CsGaOS (Pmm2)

CsGaOS was derived from CsInOS (Pmm2; itself a randomly generated crystal) by replacing In by Ga.

Method
The geometry is from PBE (Quantum ESPRESSO, 50 Ry cutoff) under symmetry constraints. Values from the machine-learned potential MACE-MPA-0 follow a separate relaxation.

Computing times, on virtual CPUs of a shared server
Method | k-points | One run
PBE (Quantum ESPRESSO) | 10×9×5 | 2.4 min on 2 CPUs
MACE-MPA-0 | n/a | under 1 s on 1 CPU
One run is the wall time to compute the 4-atom cell from scratch, at fixed geometry with those k-points, plus any analysis of its bands, orbitals and charges, which differs between methods.

A machine-learned potential finds that this structure, once disturbed, distorts and gains at least 83 meV per atom. The formation energy's elemental references include the S8 molecule.

Structure
The crystal is orthorhombic (Pmm2). Its primitive cell in fractional coordinates:
a, b, c = 3.431, 3.878, 7.205 Å; α, β, γ = 90°, 90°, 90°
O 0.5 0 0.8419
S 0 0.5 0.1551
Ga 0 0 0.9793
Cs 0.5 0.5 0.5536

Ga has 2 O at 1.98 and 2 S at 2.32 Å.

Properties
Band gap (eV): PBE gives 0.12
Formation energy (eV/atom): PBE gives −1.109, MACE-MPA-0 gives −1.150
Volume per atom (Å³): PBE gives 23.97, MACE-MPA-0 gives 24.32

Stability
At 0 K, MACE-MPA-0 finds it unstable against strain.